Relaxed structures: Fm-3m LaN(100) on Amm2 BaTiO3(100)

5 cells of LaN(100) on 4 of BaTiO3(100), with [031] along [011]; the film is strained by −3.9% and −4.2% in the plane and +7.4% along its normal. The learned potential PET-MAD placed the film on the substrate, for up to three pairs of terminations. DFT then relaxed up to 6 Å on each side of the interface, with the rest of the substrate held and the rest of the film rigid, and the same atoms of each slab alone.

The interface (20 Ba, 45 La, 45 N, 60 O and 20 Ti atoms), relaxed in r2SCAN+rVV10:
190
Lattice="8.0268 0 0 0.0211 8.0268 0 0 0 56" pbc="T T F"
O 2.067 2.065 6.693
O 6.081 2.065 6.693
Ba 0.015 4.011 6.74
Ba 4.028 4.011 6.74
O 2.078 6.078 6.693
O 6.091 6.078 6.693
Ba 0.026 8.024 6.74
Ba 4.039 8.024 6.74
O 2.048 0.068 8.599
O 6.061 0.068 8.599
O 0.071 2.046 8.599
Ti 1.984 1.973 8.585
O 4.084 2.046 8.599
Ti 5.997 1.973 8.585
O 2.058 4.082 8.599
O 6.072 4.082 8.599
Ti 1.995 5.986 8.585
Ti 6.008 5.986 8.585
O 0.081 6.06 8.599
O 4.095 6.06 8.599
Ba 0.006 0.003 10.636
Ba 4.019 0.003 10.636
O 2.067 2.062 10.628
O 6.08 2.062 10.628
Ba 0.017 4.017 10.636
Ba 4.03 4.017 10.636
O 2.077 6.075 10.628
O 6.09 6.075 10.628
O 2.055 0.081 12.598
O 6.069 0.081 12.598
Ti 1.97 1.965 12.598
Ti 5.984 1.965 12.598
O 0.087 2.055 12.598
O 4.1 2.055 12.598
O 2.066 4.095 12.598
O 6.08 4.095 12.598
Ti 1.981 5.979 12.598
Ti 5.994 5.979 12.598
O 0.097 6.069 12.598
O 4.111 6.069 12.598
Ba 0.005 0.005 14.584
Ba 4.019 0.005 14.584
O 2.067 2.062 14.584
O 6.08 2.062 14.584
Ba 0.016 4.019 14.584
Ba 4.029 4.019 14.584
O 2.078 6.075 14.584
O 6.091 6.075 14.584
O 2.055 0.081 16.57
O 6.069 0.081 16.57
Ti 1.97 1.965 16.57
Ti 5.984 1.965 16.57
O 0.087 2.055 16.57
O 4.1 2.055 16.57
O 2.066 4.095 16.57
O 6.08 4.095 16.57
Ti 1.981 5.979 16.57
Ti 5.994 5.979 16.57
O 0.097 6.069 16.57
O 4.111 6.069 16.57
Ba 0.005 0.005 18.555
Ba 4.019 0.005 18.555
O 2.067 2.062 18.555
O 6.08 2.062 18.555
Ba 0.016 4.019 18.555
Ba 4.029 4.019 18.555
O 2.078 6.075 18.555
O 6.091 6.075 18.555
Ti 2.022 1.987 20.478
Ti 6.01 1.985 20.482
Ti 6.097 6.015 20.487
O 2.05 0.085 20.567
O 6.043 0.055 20.566
O 0.084 2.049 20.563
O 4.078 2.052 20.558
O 2.059 4.088 20.567
O 6.056 4.075 20.555
Ti 2.106 6.024 20.582
O 4.04 6.075 20.574
O 8.029 6.075 20.564
O 6.097 2.021 22.51
Ba 0.105 4.079 22.468
Ba 4.024 4.071 22.509
O 2.01 6.107 22.543
Ba 0.093 8.01 22.528
O 2.103 2.077 22.574
O 6.015 6.01 22.587
Ba 4.039 7.995 22.654
Ti 6.267 1.955 24.293
Ti 2.197 2.216 24.388
Ti 5.961 5.77 24.413
O 0.111 2.158 24.524
O 4.069 2.074 24.618
O 6.09 3.907 24.622
O 1.969 0.125 24.727
O 6.114 0.133 24.664
O 1.968 4.1 24.665
O 7.89 6.032 24.683
O 4.115 6 24.76
Ti 1.767 6.224 24.841
La 0.216 3.81 26.549
N 1.563 6.241 26.769
La 6.898 7.33 26.859
La 4.999 2.184 27.048
La 3.831 5.368 27.05
La 2.043 0.612 27.175
N 6.229 5.058 27.391
N 7.398 1.628 27.482
N 2.717 2.953 27.479
N 4.415 7.982 27.559
La 1.21 6.256 29.742
La 6.098 4.712 29.817
La 7.606 1.522 29.857
La 2.779 3.088 29.886
La 4.469 7.876 29.925
N 1.987 0.583 30.104
N 3.612 5.486 30.137
N 5.175 2.33 30.174
N 6.93 7.126 30.216
N 0.405 3.956 30.282
La 2.01 0.68 32.687
La 5.225 2.286 32.687
La 0.413 3.891 32.687
La 3.628 5.496 32.687
La 6.843 7.102 32.687
N 7.628 1.484 33.044
N 2.816 3.089 33.044
N 6.031 4.694 33.044
N 1.219 6.3 33.044
N 4.434 7.905 33.044
La 7.631 1.483 35.527
La 2.819 3.088 35.527
La 6.034 4.694 35.527
La 1.222 6.299 35.527
La 4.437 7.904 35.527
N 2.007 0.681 35.884
N 5.222 2.287 35.884
N 0.41 3.892 35.884
N 3.625 5.497 35.884
N 6.84 7.103 35.884
La 2.01 0.68 38.367
La 5.225 2.286 38.367
La 0.413 3.891 38.367
La 3.628 5.496 38.367
La 6.843 7.102 38.367
N 7.628 1.484 38.724
N 2.816 3.089 38.724
N 6.031 4.694 38.724
N 1.219 6.3 38.724
N 4.434 7.905 38.724
La 7.631 1.483 41.208
La 2.819 3.088 41.208
La 6.034 4.694 41.208
La 1.222 6.299 41.208
La 4.437 7.904 41.208
N 2.007 0.681 41.564
N 5.222 2.287 41.564
N 0.41 3.892 41.564
N 3.625 5.497 41.564
N 6.84 7.103 41.564
La 2.01 0.68 44.048
La 5.225 2.286 44.048
La 0.413 3.891 44.048
La 3.628 5.496 44.048
La 6.843 7.102 44.048
N 7.628 1.484 44.404
N 2.816 3.089 44.404
N 6.031 4.694 44.404
N 1.219 6.3 44.404
N 4.434 7.905 44.404
La 7.636 1.482 46.881
La 2.824 3.087 46.881
La 6.039 4.693 46.881
La 1.227 6.298 46.881
La 4.442 7.904 46.881
N 2.014 0.683 47.099
N 5.229 2.288 47.099
N 0.417 3.894 47.099
N 3.632 5.499 47.099
N 6.847 7.104 47.099
N 7.639 1.481 49.446
N 2.827 3.086 49.446
N 6.042 4.692 49.446
N 1.23 6.297 49.446
N 4.445 7.902 49.446
La 2.016 0.678 49.545
La 5.231 2.284 49.545
La 0.419 3.889 49.545
La 3.634 5.494 49.545
La 6.849 7.1 49.545

The strained slab of Fm-3m LaN(100) alone (45 La and 45 N atoms), relaxed in r2SCAN+rVV10:
90
Lattice="8.0268 0 0 0.0211 8.0268 0 0 0 35.84" pbc="T T F"
La 2.03 0.673 6.789
La 5.245 2.279 6.789
La 0.433 3.884 6.789
La 3.648 5.489 6.789
La 6.863 7.095 6.789
N 7.651 1.475 7.036
N 2.839 3.081 7.036
N 6.054 4.686 7.036
N 1.242 6.291 7.036
N 4.457 7.897 7.036
N 2.03 0.673 9.378
La 7.651 1.476 9.428
N 5.245 2.279 9.378
La 2.839 3.081 9.428
N 0.433 3.884 9.378
La 6.054 4.686 9.428
N 3.648 5.489 9.378
La 1.242 6.292 9.428
N 6.863 7.095 9.378
La 4.457 7.897 9.428
La 2.03 0.673 12.089
La 5.245 2.278 12.089
La 0.433 3.883 12.089
La 3.648 5.489 12.089
La 6.863 7.094 12.089
N 7.647 1.476 12.445
N 2.836 3.082 12.445
N 6.05 4.687 12.445
N 1.239 6.292 12.445
N 4.454 7.897 12.445
La 7.651 1.475 14.929
La 2.839 3.081 14.929
La 6.054 4.686 14.929
La 1.242 6.292 14.929
La 4.457 7.897 14.929
N 2.026 0.673 15.285
N 5.241 2.279 15.285
N 0.43 3.884 15.285
N 3.644 5.489 15.285
N 6.859 7.095 15.285
La 2.03 0.673 17.769
La 5.245 2.278 17.769
La 0.433 3.883 17.769
La 3.648 5.489 17.769
La 6.863 7.094 17.769
N 7.647 1.476 18.125
N 2.836 3.082 18.125
N 6.05 4.687 18.125
N 1.239 6.292 18.125
N 4.454 7.897 18.125
La 7.651 1.475 20.609
La 2.839 3.081 20.609
La 6.054 4.686 20.609
La 1.242 6.292 20.609
La 4.457 7.897 20.609
N 2.026 0.673 20.965
N 5.241 2.279 20.965
N 0.43 3.884 20.965
N 3.644 5.489 20.965
N 6.859 7.095 20.965
La 2.03 0.673 23.449
La 5.245 2.278 23.449
La 0.433 3.883 23.449
La 3.648 5.489 23.449
La 6.863 7.094 23.449
N 7.647 1.476 23.806
N 2.836 3.082 23.806
N 6.05 4.687 23.806
N 1.239 6.292 23.806
N 4.454 7.897 23.806
La 7.656 1.474 26.282
La 2.844 3.08 26.282
La 6.059 4.685 26.282
La 1.247 6.29 26.282
La 4.462 7.896 26.282
N 2.034 0.675 26.501
N 5.248 2.281 26.501
N 0.437 3.886 26.501
N 3.652 5.492 26.501
N 6.867 7.097 26.501
N 7.658 1.473 28.847
N 2.847 3.079 28.847
N 6.062 4.684 28.847
N 1.25 6.289 28.847
N 4.465 7.895 28.847
La 2.035 0.67 28.946
La 5.25 2.276 28.946
La 0.439 3.881 28.946
La 3.654 5.487 28.946
La 6.869 7.092 28.946

The interface (20 Ba, 45 La, 45 N, 60 O and 20 Ti atoms), relaxed in r2SCAN+rVV10:
190
Lattice="8.0268 0 0 0.0211 8.0268 0 0 0 56" pbc="T T F"
O 2.101 0.146 6.531
O 6.114 0.146 6.531
O 0.157 2.097 6.53
O 4.17 2.097 6.53
O 2.112 4.159 6.531
O 6.125 4.159 6.531
O 0.167 6.111 6.53
O 4.181 6.111 6.53
Ti 1.956 1.95 6.651
Ti 5.97 1.95 6.651
Ti 1.967 5.963 6.651
Ti 5.98 5.963 6.651
Ba 0.008 0.006 8.448
Ba 4.022 0.006 8.448
Ba 0.019 4.019 8.448
Ba 4.032 4.019 8.448
O 2.075 2.068 8.529
O 6.088 2.068 8.529
O 2.085 6.081 8.529
O 6.099 6.081 8.529
O 2.066 0.1 10.517
O 6.08 0.1 10.517
Ti 1.951 1.947 10.532
Ti 5.965 1.947 10.532
O 0.108 2.064 10.516
O 4.121 2.064 10.516
O 2.077 4.114 10.517
O 6.09 4.114 10.517
Ti 1.962 5.961 10.532
Ti 5.975 5.961 10.532
O 0.118 6.078 10.516
O 4.132 6.078 10.516
Ba 0.005 0.005 12.497
Ba 4.019 0.005 12.497
O 2.067 2.062 12.497
O 6.08 2.062 12.497
Ba 0.016 4.019 12.497
Ba 4.029 4.019 12.497
O 2.078 6.075 12.497
O 6.091 6.075 12.497
O 2.055 0.081 14.483
O 6.069 0.081 14.483
Ti 1.97 1.965 14.483
Ti 5.984 1.965 14.483
O 0.087 2.055 14.483
O 4.1 2.055 14.483
O 2.066 4.095 14.483
O 6.08 4.095 14.483
Ti 1.981 5.979 14.483
Ti 5.994 5.979 14.483
O 0.097 6.069 14.483
O 4.111 6.069 14.483
Ba 0.005 0.005 16.469
Ba 4.019 0.005 16.469
O 2.067 2.062 16.469
O 6.08 2.062 16.469
Ba 0.016 4.019 16.469
Ba 4.029 4.019 16.469
O 2.078 6.075 16.469
O 6.091 6.075 16.469
O 2.055 0.081 18.454
O 6.069 0.081 18.454
Ti 1.97 1.965 18.454
Ti 5.984 1.965 18.454
O 0.087 2.055 18.454
O 4.1 2.055 18.454
O 2.066 4.095 18.454
O 6.08 4.095 18.454
Ti 1.981 5.979 18.454
Ti 5.994 5.979 18.454
O 0.097 6.069 18.454
O 4.111 6.069 18.454
Ba 0.014 0.002 20.418
Ba 4.033 0.001 20.417
Ba 0.032 4.043 20.418
Ba 4.038 4.043 20.417
O 2.066 6.054 20.417
O 6.086 6.081 20.416
O 2.046 2.038 20.469
O 6.068 2.063 20.468
O 2.034 0.03 22.443
Ti 2.052 2.021 22.426
Ti 6.047 2.034 22.427
O 6.068 4.063 22.445
O 0.054 6.051 22.439
O 4.067 6.051 22.41
O 6.062 0.089 22.46
O 0.035 2.041 22.505
O 4.048 2.041 22.462
O 2.04 4.007 22.463
Ti 6.057 6.021 22.467
Ti 2.056 6.059 22.467
Ba 0.068 0.028 24.251
Ba 4.134 0.028 24.273
Ba 3.962 4.044 24.273
Ba 8.033 4.037 24.254
O 2.09 6.019 24.355
O 6.055 6.106 24.353
O 2.088 1.94 24.521
O 6 2.144 24.518
La 2.3 1.35 27.003
La 5.731 2.708 27.006
La 4.006 6.039 27.406
N 4.744 0.434 27.501
N 3.276 3.614 27.512
La 0.834 4.513 27.549
La 7.197 7.553 27.527
N 8.025 2.026 27.579
N 6.446 5.119 27.701
N 1.585 6.955 27.701
La 4.746 0.479 29.955
La 8.019 2.02 30.033
La 3.267 3.569 29.962
N 0.846 4.439 30.001
N 4.013 6.038 30.015
N 7.182 7.633 29.994
La 6.388 5.184 30.078
La 1.64 6.895 30.077
N 2.372 1.272 30.422
N 5.642 2.775 30.421
La 2.398 1.221 32.815
La 5.613 2.826 32.815
La 0.801 4.431 32.815
La 4.016 6.037 32.815
La 7.231 7.642 32.815
N 4.801 0.419 33.171
N 8.015 2.024 33.171
N 3.204 3.629 33.171
N 6.419 5.235 33.171
N 1.607 6.84 33.171
La 4.804 0.418 35.655
La 8.019 2.023 35.655
La 3.207 3.629 35.655
La 6.422 5.234 35.655
La 1.61 6.839 35.655
N 2.395 1.221 36.011
N 5.61 2.827 36.011
N 0.798 4.432 36.011
N 4.013 6.037 36.011
N 7.228 7.643 36.011
La 2.398 1.221 38.495
La 5.613 2.826 38.495
La 0.801 4.431 38.495
La 4.016 6.037 38.495
La 7.231 7.642 38.495
N 4.801 0.419 38.852
N 8.015 2.024 38.852
N 3.204 3.629 38.852
N 6.419 5.235 38.852
N 1.607 6.84 38.852
La 4.804 0.418 41.335
La 8.019 2.023 41.335
La 3.207 3.629 41.335
La 6.422 5.234 41.335
La 1.61 6.839 41.335
N 2.395 1.221 41.692
N 5.61 2.827 41.692
N 0.798 4.432 41.692
N 4.013 6.037 41.692
N 7.228 7.643 41.692
La 2.398 1.221 44.175
La 5.613 2.826 44.175
La 0.801 4.431 44.175
La 4.016 6.037 44.175
La 7.231 7.642 44.175
N 4.801 0.419 44.532
N 8.015 2.024 44.532
N 3.204 3.629 44.532
N 6.419 5.235 44.532
N 1.607 6.84 44.532
La 4.809 0.417 47.008
La 8.024 2.022 47.008
La 3.212 3.628 47.008
La 6.427 5.233 47.008
La 1.615 6.838 47.008
N 2.402 1.223 47.227
N 5.617 2.829 47.227
N 0.805 4.434 47.227
N 4.02 6.039 47.227
N 7.235 7.645 47.227
N 4.812 0.416 49.573
N 8.027 2.021 49.573
N 3.215 3.626 49.573
N 6.43 5.232 49.573
N 1.618 6.837 49.573
La 2.404 1.218 49.672
La 5.619 2.824 49.672
La 0.807 4.429 49.672
La 4.022 6.034 49.672
La 7.237 7.64 49.672
